Relaxed point defects in ZnAlON (Pmc21)

Each is one defect in a periodic cell, named by the atoms that it adds and removes. Nearby atoms may have rearranged, and its site needn't be the most stable one. Unless it was free, the lattice is the bulk crystal's, which may come from another functional.

One Zn vacancy (Al16N16O16Zn15, atomic moments summing to 1.4 μB), loosely relaxed in r2SCAN+rVV10:
63
Lattice="-6.2794 5.5013 5.0739 -6.2794 5.5013 -5.0739 -6.2794 -5.5013 5.0739" pbc="T T T"
Zn -6.277 4.603 -2.584
O -10.898 2.021 -0.809
O -7.832 1.995 -0.785
O -4.721 1.994 -0.786
O -10.979 7.476 -0.803
N -9.414 4.474 -0.581
N -6.277 4.47 -0.621
Al -10.989 3.636 -0.091
Al -7.85 3.664 -0.077
Al -4.704 3.664 -0.078
Al -10.907 9.116 -0.051
Zn -6.276 0.839 -0.015
Zn -9.495 0.854 -0.028
Zn -3.056 0.854 -0.028
Zn -9.405 6.331 0.001
O -14.111 3.51 1.738
O -11 3.509 1.738
O -7.838 3.528 1.743
O -4.714 3.528 1.742
O -14.136 9.016 1.749
O -10.977 9.016 1.749
N -9.407 1.036 1.937
N -6.276 1.046 1.941
N -3.146 1.037 1.936
N -12.556 6.563 1.943
N -9.415 6.555 1.943
N -12.556 0.999 2.137
Al -7.841 1.845 2.446
Al -4.711 1.846 2.446
Zn -9.385 -0.831 2.542
Zn -6.276 -0.827 2.532
Zn -3.169 -0.83 2.543
Al -14.179 1.867 2.473
Al -10.933 1.866 2.473
Zn -12.555 4.681 2.516
Zn -9.417 4.681 2.514
Al -14.131 7.339 2.482
Al -10.981 7.339 2.482
Zn -6.275 4.726 2.55
O -7.933 -3.48 4.265
O -14.127 1.997 4.283
O -10.984 1.996 4.283
O -7.854 1.975 4.271
N -6.277 4.215 4.416
N -9.419 -1.028 4.492
N -6.276 -1.044 4.481
N -15.682 4.467 4.475
N -12.556 4.465 4.47
N -9.43 4.467 4.474
Al -7.844 -1.865 4.983
Al -7.926 3.614 5.023
Al -14.115 3.67 5.007
Al -10.997 3.67 5.007
Zn -12.556 0.838 5.064
Zn -9.428 0.828 5.075
Zn -6.277 0.817 5.068
O -14.12 3.517 6.815
O -10.992 3.517 6.815
N -12.556 1.051 7.015
N -9.417 1.054 7.017
Zn -9.415 -0.82 7.588
Al -14.123 1.847 7.576
Al -10.989 1.848 7.575

One Zn vacancy (Al16N16O16Zn15, charge +2), loosely relaxed in r2SCAN+rVV10:
63
Lattice="-6.2794 5.5013 5.0739 -6.2794 5.5013 -5.0739 -6.2794 -5.5013 5.0739" pbc="T T T"
N -6.279 5.191 -4.447
Zn -6.278 4.324 -2.428
O -10.868 2.02 -0.814
O -7.823 1.98 -0.791
O -4.735 1.98 -0.791
O -11.109 7.724 -0.765
N -9.441 4.497 -0.574
N -6.279 4.479 -0.533
Al -11.013 3.637 -0.111
Al -7.904 3.638 -0.102
Al -4.653 3.638 -0.102
Zn -6.279 0.812 0.027
Zn -9.422 0.882 -0.035
Zn -3.135 0.882 -0.036
Zn -9.411 6.36 -0.022
Al -10.857 9.275 0.116
N -12.558 0.677 1.506
O -14.066 3.417 1.706
O -11.05 3.417 1.706
O -7.853 3.522 1.728
O -4.703 3.522 1.728
N -9.338 1.003 1.948
N -3.218 1.003 1.948
N -12.558 6.521 1.939
N -9.406 6.507 1.915
O -14.18 8.962 1.859
O -10.936 8.961 1.86
N -6.278 1.051 1.975
Zn -6.278 4.668 2.046
Al -14.21 1.766 2.352
Al -10.905 1.766 2.351
Zn -6.278 -0.848 2.491
Al -7.813 1.875 2.505
Al -4.743 1.874 2.505
Zn -12.558 4.636 2.501
Zn -9.444 4.643 2.502
Al -14.145 7.248 2.487
Al -10.971 7.248 2.488
Zn -9.275 -0.851 2.561
Zn -3.282 -0.851 2.561
O -14.07 1.953 4.154
O -11.045 1.953 4.153
O -7.968 -3.482 4.26
O -7.727 2.223 4.308
N -6.279 -1.014 4.449
N -9.396 -1.005 4.5
N -15.666 4.493 4.465
N -12.558 4.46 4.453
N -9.45 4.494 4.464
Al -7.823 -1.865 4.963
Zn -12.558 0.902 5.049
Al -14.103 3.636 4.953
Al -11.013 3.636 4.952
Zn -9.426 0.859 5.052
Zn -6.279 0.853 5.057
Al -7.979 3.774 5.189
O -14.119 3.466 6.767
O -10.997 3.466 6.766
N -12.558 1.04 7.036
N -9.429 1.006 6.989
Zn -9.392 -0.858 7.577
Al -14.138 1.822 7.582
Al -10.977 1.822 7.581

One Zn vacancy (Al16N16O16Zn15, charge +4), loosely relaxed in r2SCAN+rVV10:
63
Lattice="-6.2794 5.5013 5.0739 -6.2794 5.5013 -5.0739 -6.2794 -5.5013 5.0739" pbc="T T T"
Zn -6.28 4.243 -2.399
O -10.899 1.986 -0.806
O -7.832 1.981 -0.798
O -4.721 1.99 -0.795
O -11.04 7.504 -0.831
N -9.426 4.438 -0.592
N -6.277 4.489 -0.53
Zn -9.463 0.858 -0.053
Zn -3.095 0.867 -0.054
Al -11.01 3.614 -0.111
Al -7.888 3.624 -0.082
Al -4.661 3.636 -0.081
Zn -6.275 0.843 -0.044
Zn -9.399 6.246 0.015
Zn -12.557 6.274 0.01
Al -10.63 8.934 0.051
N -12.544 0.49 0.329
O -14.085 3.515 1.722
O -11.024 3.517 1.722
O -14.113 9.008 1.749
O -7.842 3.51 1.752
O -4.709 3.508 1.752
O -11.002 9.013 1.756
N -9.375 1.017 1.914
N -6.275 1.003 1.896
N -3.174 1.011 1.916
N -12.557 6.569 1.934
N -9.409 6.589 1.906
Zn -6.275 4.687 2.074
Al -7.783 1.815 2.432
Al -4.767 1.811 2.43
Zn -6.271 -0.84 2.533
Zn -12.557 4.697 2.506
Zn -9.387 4.742 2.493
Al -14.139 7.286 2.486
Al -10.98 7.287 2.494
Zn -9.33 -0.819 2.571
Zn -3.212 -0.832 2.561
Al -14.5 2.08 2.583
Al -10.611 2.08 2.582
O -7.783 2.019 4.243
O -7.947 -3.5 4.264
O -14.103 2.007 4.276
O -11.006 2.008 4.275
N -15.647 4.461 4.438
N -12.545 4.489 4.439
N -9.451 4.47 4.434
N -6.275 -1.055 4.463
N -9.405 -1.043 4.489
N -6.376 4.996 4.861
Al -7.825 -1.878 4.963
Zn -12.553 0.897 5.04
Al -14.055 3.707 5.026
Al -11.033 3.706 5.028
Zn -9.42 0.771 5.093
Al -8.127 3.493 5.094
O -14.128 3.528 6.81
O -10.982 3.521 6.812
N -12.56 1.061 7.018
N -9.431 1.077 6.99
Zn -9.453 -0.765 7.573
Al -14.122 1.867 7.571
Al -10.995 1.859 7.572

One Zn vacancy (Al16N16O16Zn15, charge +1, atomic moments summing to 0.7 μB), loosely relaxed in r2SCAN+rVV10:
63
Lattice="-6.2794 5.5013 5.0739 -6.2794 5.5013 -5.0739 -6.2794 -5.5013 5.0739" pbc="T T T"
N -6.279 5.109 -4.591
O -7.911 3.478 -3.196
O -4.645 3.477 -3.195
Zn -6.278 4.427 -2.394
O -10.851 2.03 -0.823
O -7.823 1.975 -0.787
O -4.734 1.975 -0.787
O -11.116 7.744 -0.752
N -9.442 4.502 -0.568
N -6.278 4.459 -0.472
Al -11.012 3.638 -0.106
Al -7.906 3.634 -0.092
Al -4.651 3.634 -0.092
Zn -6.279 0.808 0.034
Zn -9.417 0.877 -0.032
Zn -3.14 0.877 -0.032
Zn -9.41 6.374 -0.032
Al -10.936 9.345 0.127
N -12.558 0.62 1.556
O -14.065 3.404 1.707
O -11.051 3.404 1.707
O -7.867 3.52 1.74
O -4.689 3.519 1.74
N -12.558 6.523 1.942
N -9.413 6.504 1.914
N -9.345 1.005 1.953
N -3.211 1.004 1.952
N -6.278 1.06 1.987
Zn -6.278 4.663 2.024
Al -14.145 1.706 2.3
Al -10.97 1.706 2.299
Zn -6.278 -0.851 2.486
Al -7.826 1.879 2.522
Al -4.731 1.878 2.523
Zn -15.662 4.64 2.515
Zn -12.558 4.632 2.499
Zn -9.454 4.639 2.514
Al -14.143 7.273 2.482
Al -10.973 7.272 2.483
Zn -9.292 -0.859 2.556
Zn -3.264 -0.859 2.556
O -14.064 1.941 4.132
O -11.053 1.941 4.132
O -7.985 -3.471 4.251
O -7.72 2.244 4.321
N -9.395 -1 4.505
N -6.279 -1.008 4.452
N -15.682 4.487 4.478
N -12.558 4.453 4.456
N -9.434 4.487 4.477
Al -14.116 3.623 4.94
Al -11 3.623 4.939
Al -7.825 -1.864 4.968
Zn -12.558 0.897 5.044
Zn -9.428 0.873 5.042
Zn -6.279 0.873 5.053
Al -7.901 3.845 5.201
O -14.115 3.46 6.76
O -11.001 3.46 6.76
N -12.558 1.041 7.034
N -9.423 1.003 6.987
Al -14.141 1.817 7.577
Al -10.975 1.817 7.577

One Zn vacancy (Al16N16O16Zn15, charge +3, atomic moments summing to 0.7 μB), loosely relaxed in r2SCAN+rVV10:
63
Lattice="-6.2794 5.5013 5.0739 -6.2794 5.5013 -5.0739 -6.2794 -5.5013 5.0739" pbc="T T T"
Zn -6.278 4.307 -2.445
O -10.889 1.998 -0.817
O -7.833 1.961 -0.799
O -4.724 1.961 -0.798
O -11.06 7.52 -0.828
N -9.423 4.442 -0.601
N -6.279 4.468 -0.55
Al -11.003 3.615 -0.117
Al -7.886 3.612 -0.1
Al -4.671 3.612 -0.1
Zn -9.497 0.846 -0.04
Zn -6.279 0.82 -0.027
Zn -3.06 0.846 -0.04
Zn -9.369 6.26 -0.009
Al -10.615 8.933 0.061
N -12.56 0.298 0.851
O -14.11 3.503 1.716
O -11.006 3.503 1.715
O -7.843 3.505 1.735
O -4.714 3.504 1.734
N -12.558 1.077 1.779
O -14.117 8.98 1.759
O -10.999 8.98 1.76
N -9.382 1.012 1.924
N -6.278 1.01 1.913
N -3.174 1.012 1.924
N -12.557 6.543 1.927
N -9.409 6.553 1.9
Zn -6.278 4.669 2.073
Al -7.812 1.818 2.429
Al -4.745 1.818 2.43
Zn -6.278 -0.853 2.513
Al -14.296 1.922 2.468
Al -10.819 1.922 2.468
Zn -12.558 4.668 2.483
Zn -9.417 4.684 2.478
Al -14.135 7.26 2.491
Al -10.98 7.26 2.492
Zn -9.31 -0.828 2.553
Zn -3.247 -0.828 2.553
O -14.098 1.984 4.236
O -11.018 1.984 4.235
O -7.776 2.019 4.245
O -7.947 -3.503 4.257
N -15.653 4.466 4.433
N -12.558 4.473 4.424
N -9.463 4.466 4.433
N -9.414 -1.059 4.473
N -6.279 -1.063 4.451
Al -7.833 -1.887 4.957
Zn -12.558 0.88 5.045
Al -14.07 3.671 4.984
Al -11.046 3.671 4.984
Zn -9.467 0.759 5.065
Zn -6.278 0.771 5.069
Al -8.221 3.432 5.135
O -14.131 3.492 6.781
O -10.985 3.492 6.781
N -12.558 1.041 7.02
N -9.427 1.051 6.974
Zn -9.42 -0.818 7.552
Al -14.125 1.836 7.577
Al -10.991 1.835 7.576

One Zn vacancy (Al40N40O40Zn39, charge -2), relaxed in r2SCAN+rVV10:
159
Lattice="12.5588 0 0 6.2794 5.5013 -10.1477 6.2794 11.0027 5.0739" pbc="T T T"
O 10.996 9.021 -8.408
O 14.119 9.021 -8.408
O 17.254 9.028 -8.396
O 20.42 9.027 -8.396
N 9.423 6.549 -8.197
N 12.558 6.55 -8.202
N 15.694 6.549 -8.197
N 18.837 6.545 -8.041
Zn 6.277 4.682 -7.704
Al 7.83 7.331 -7.689
Al 10.986 7.346 -7.693
Al 14.13 7.346 -7.693
Al 17.285 7.332 -7.689
Zn 9.403 4.677 -7.623
Zn 12.556 4.673 -7.629
Zn 15.713 4.678 -7.626
Zn 18.836 10.149 -7.629
Zn 9.414 10.173 -7.628
Zn 12.557 10.179 -7.62
Zn 15.7 10.174 -7.628
O 10.999 7.49 -5.87
O 14.115 7.49 -5.87
O 10.94 12.944 -5.851
O 14.179 12.944 -5.85
O 17.28 12.992 -5.863
O 20.395 12.993 -5.863
O 7.906 7.498 -5.844
O 17.21 7.498 -5.844
N 6.279 4.408 -5.683
N 9.421 4.443 -5.665
N 12.558 4.45 -5.672
N 15.696 4.445 -5.667
N 9.42 9.958 -5.665
N 12.558 9.963 -5.661
N 15.696 9.958 -5.666
N 18.837 9.95 -5.663
Al 4.711 3.646 -5.151
Al 7.847 3.645 -5.15
Zn 6.279 6.323 -5.201
Al 10.989 9.16 -5.152
Al 14.127 9.16 -5.152
Al 10.99 3.65 -5.146
Al 14.128 3.651 -5.147
Zn 9.418 6.323 -5.09
Zn 12.556 6.326 -5.09
Zn 15.696 6.325 -5.091
Al 7.854 9.156 -5.147
Al 17.262 9.156 -5.147
Zn 9.411 11.831 -5.083
Zn 15.706 11.828 -5.082
Zn 18.837 11.83 -5.089
Zn 12.56 11.858 -5.098
Al 14.122 14.648 -5.138
Al 23.554 14.648 -5.139
Al 17.267 14.668 -5.14
Al 20.408 14.669 -5.141
O 4.702 3.511 -3.328
O 7.858 3.511 -3.327
O 10.992 3.521 -3.336
O 14.13 3.521 -3.337
O 7.848 9.017 -3.328
O 10.992 9.011 -3.332
O 14.125 9.011 -3.333
O 17.267 9.017 -3.328
O 10.953 14.493 -3.317
O 14.163 14.493 -3.316
O 17.274 14.51 -3.325
O 20.4 14.511 -3.326
N 6.282 6.543 -3.189
N 9.425 6.545 -3.129
N 12.561 6.544 -3.131
N 15.698 6.545 -3.128
N 9.414 12.034 -3.121
N 12.558 12.043 -3.128
N 15.703 12.034 -3.12
N 18.838 12.045 -3.131
Al 4.7 1.84 -2.601
Al 7.86 1.84 -2.6
Al 10.99 1.846 -2.581
Al 14.13 1.846 -2.582
Zn 6.283 4.676 -2.567
Al 7.843 7.335 -2.629
Al 10.992 7.34 -2.608
Al 14.131 7.34 -2.609
Al 17.279 7.335 -2.628
Zn 18.836 10.168 -2.551
Al 10.985 12.837 -2.605
Al 14.132 12.837 -2.605
Al 17.269 12.841 -2.61
Al 20.407 12.841 -2.611
Zn 9.433 4.667 -2.537
Zn 12.565 4.662 -2.541
Zn 15.694 4.667 -2.536
Zn 9.414 10.16 -2.549
Zn 12.558 10.17 -2.548
Zn 15.7 10.16 -2.546
O 4.722 1.993 -0.794
O 7.839 1.993 -0.793
O 1.703 2.055 -0.839
O 10.858 2.057 -0.838
O 7.839 7.492 -0.808
O 10.999 7.491 -0.792
O 14.124 7.491 -0.793
O 17.283 7.491 -0.807
O 10.979 12.969 -0.788
O 14.138 12.968 -0.788
O 17.272 12.983 -0.797
O 20.404 12.984 -0.798
N 6.28 4.467 -0.6
N 9.416 4.491 -0.577
N 12.56 4.457 -0.584
N 15.702 4.489 -0.576
N 9.419 9.942 -0.597
N 15.699 9.941 -0.595
N 12.559 9.957 -0.591
N 18.838 9.954 -0.598
Al 10.986 3.638 -0.076
Al 14.133 3.636 -0.076
Al 4.706 3.661 -0.084
Al 7.854 3.661 -0.085
Al 7.845 9.156 -0.064
Al 10.99 9.158 -0.068
Al 14.127 9.158 -0.068
Al 17.274 9.156 -0.063
Zn 3.008 0.831 -0.006
Zn 6.28 0.848 -0.017
Zn 9.555 0.83 -0.006
Zn 6.285 6.335 -0.001
Zn 12.565 6.322 0.002
Zn 15.711 6.35 -0.003
Zn 9.413 6.352 -0.003
Zn 9.411 11.819 -0.014
Zn 12.559 11.837 -0.005
Zn 15.707 11.818 -0.012
Zn 18.841 11.819 0.003
O 7.861 9.023 1.741
O 10.996 9.016 1.747
O 14.12 9.015 1.747
O 17.256 9.024 1.742
N 9.418 12.041 1.93
N 15.702 12.043 1.93
N 12.559 12.055 1.949
N 18.84 12.071 1.931
N 12.559 6.543 1.958
N 6.279 6.559 1.956
N 9.414 6.558 1.952
N 15.703 6.558 1.952
Al 10.988 7.346 2.468
Al 14.129 7.346 2.469
Al 4.711 7.369 2.48
Al 7.847 7.368 2.481
Zn 9.401 10.177 2.544
Zn 12.558 10.181 2.534
Zn 15.715 10.179 2.542
Zn 18.842 10.28 2.685
N 6.279 9.8 4.497
N 9.42 9.949 4.493
N 15.696 9.949 4.492
N 12.558 9.962 4.489

One Zn vacancy (Al40N40O40Zn39, charge -1, atomic moments summing to 0.7 μB), loosely relaxed in r2SCAN+rVV10:
159
Lattice="12.5588 0 0 6.2794 5.5013 -10.1477 6.2794 11.0027 5.0739" pbc="T T T"
O 10.989 9.016 -8.402
O 14.125 9.016 -8.402
O 17.266 9.008 -8.404
O 20.406 9.007 -8.404
N 9.43 6.533 -8.205
N 12.557 6.54 -8.201
N 15.683 6.533 -8.206
N 18.836 6.489 -8.055
Zn 6.281 4.619 -7.655
Al 7.865 7.331 -7.705
Al 10.989 7.34 -7.691
Al 14.125 7.34 -7.691
Al 17.249 7.33 -7.706
Zn 9.422 4.667 -7.619
Zn 12.554 4.666 -7.623
Zn 15.689 4.667 -7.619
Zn 9.415 10.171 -7.63
Zn 12.556 10.175 -7.623
Zn 15.698 10.172 -7.631
Zn 18.835 10.158 -7.635
O 7.862 7.481 -5.873
O 10.989 7.483 -5.869
O 14.127 7.483 -5.868
O 17.256 7.481 -5.874
O 17.273 12.986 -5.856
O 20.4 12.987 -5.856
O 10.96 12.967 -5.844
O 14.155 12.965 -5.844
N 6.28 4.426 -5.668
N 9.42 4.444 -5.663
N 12.559 4.447 -5.668
N 15.698 4.445 -5.664
N 9.418 9.947 -5.67
N 15.698 9.946 -5.671
N 18.837 9.945 -5.672
N 12.558 9.956 -5.664
Al 7.849 9.148 -5.154
Al 17.267 9.147 -5.153
Al 4.708 3.645 -5.141
Al 7.852 3.644 -5.141
Al 10.99 3.648 -5.141
Al 14.128 3.649 -5.142
Zn 6.28 6.319 -5.121
Zn 9.418 6.322 -5.087
Zn 12.557 6.323 -5.089
Zn 15.697 6.323 -5.087
Al 10.989 9.154 -5.15
Al 14.127 9.153 -5.149
Zn 9.41 11.822 -5.083
Zn 12.556 11.84 -5.088
Zn 15.705 11.819 -5.082
Zn 18.836 11.822 -5.089
Al 14.15 14.648 -5.117
Al 17.271 14.663 -5.139
Al 20.402 14.664 -5.139
Al 23.525 14.65 -5.117
O 4.708 3.514 -3.324
O 7.857 3.514 -3.323
O 10.991 3.52 -3.331
O 14.134 3.52 -3.332
O 7.846 9.008 -3.335
O 10.989 9.013 -3.33
O 14.13 9.013 -3.33
O 17.271 9.008 -3.334
O 10.964 14.493 -3.304
O 14.152 14.491 -3.304
O 17.27 14.505 -3.323
O 20.401 14.506 -3.323
N 6.283 6.542 -3.15
N 9.422 6.548 -3.13
N 12.562 6.547 -3.132
N 15.702 6.547 -3.13
N 9.412 12.032 -3.124
N 12.558 12.04 -3.124
N 15.705 12.03 -3.123
N 18.838 12.036 -3.133
Al 4.706 1.84 -2.599
Al 7.855 1.841 -2.598
Al 10.989 1.849 -2.573
Al 14.132 1.849 -2.574
Al 7.848 7.339 -2.61
Al 10.992 7.341 -2.608
Al 14.132 7.341 -2.608
Al 17.276 7.338 -2.609
Al 10.983 12.825 -2.599
Al 14.135 12.824 -2.599
Al 17.272 12.836 -2.605
Al 20.403 12.836 -2.606
Zn 6.286 4.67 -2.549
Zn 9.432 4.67 -2.535
Zn 12.566 4.666 -2.544
Zn 15.698 4.669 -2.533
Zn 9.411 10.157 -2.545
Zn 12.559 10.165 -2.545
Zn 15.707 10.157 -2.541
Zn 18.838 10.163 -2.546
O 1.689 2.049 -0.823
O 4.721 1.993 -0.789
O 7.836 1.993 -0.788
O 10.869 2.05 -0.821
O 7.842 7.494 -0.792
O 10.995 7.49 -0.791
O 14.129 7.49 -0.792
O 17.28 7.492 -0.791
O 10.986 12.974 -0.785
O 14.136 12.973 -0.785
O 17.272 12.982 -0.793
O 20.406 12.983 -0.794
N 6.28 4.467 -0.591
N 9.41 4.493 -0.575
N 12.559 4.465 -0.59
N 15.708 4.492 -0.574
N 9.417 9.945 -0.591
N 15.703 9.944 -0.589
N 12.56 9.954 -0.589
N 18.839 9.957 -0.595
Al 10.986 3.648 -0.086
Al 14.131 3.647 -0.086
Al 4.708 3.662 -0.077
Al 7.851 3.662 -0.077
Al 7.843 9.161 -0.055
Al 10.989 9.157 -0.067
Al 14.13 9.157 -0.066
Al 17.278 9.16 -0.054
Zn 3.043 0.842 -0.027
Zn 6.277 0.841 -0.014
Zn 9.512 0.843 -0.027
Zn 6.285 6.333 0.006
Zn 12.565 6.328 -0.002
Zn 15.708 6.349 0.003
Zn 9.416 6.351 0.003
Zn 9.411 11.821 -0.008
Zn 12.562 11.83 -0.001
Zn 15.71 11.821 -0.005
Zn 18.84 11.823 0.009
O 10.991 9.017 1.75
O 7.848 9.028 1.758
O 14.126 9.017 1.75
O 17.27 9.029 1.759
N 9.422 12.044 1.935
N 12.56 12.049 1.949
N 15.699 12.046 1.937
N 18.84 12.068 1.945
N 12.559 6.547 1.956
N 6.279 6.557 1.963
N 9.417 6.557 1.959
N 15.7 6.557 1.959
Al 10.99 7.348 2.474
Al 14.127 7.348 2.474
Al 4.71 7.365 2.484
Al 7.848 7.364 2.483
Zn 9.407 10.177 2.543
Zn 12.558 10.177 2.536
Zn 15.709 10.179 2.541
Zn 18.84 10.271 2.661
N 6.279 9.814 4.506
N 9.426 9.95 4.496
N 12.557 9.959 4.49
N 15.689 9.951 4.495
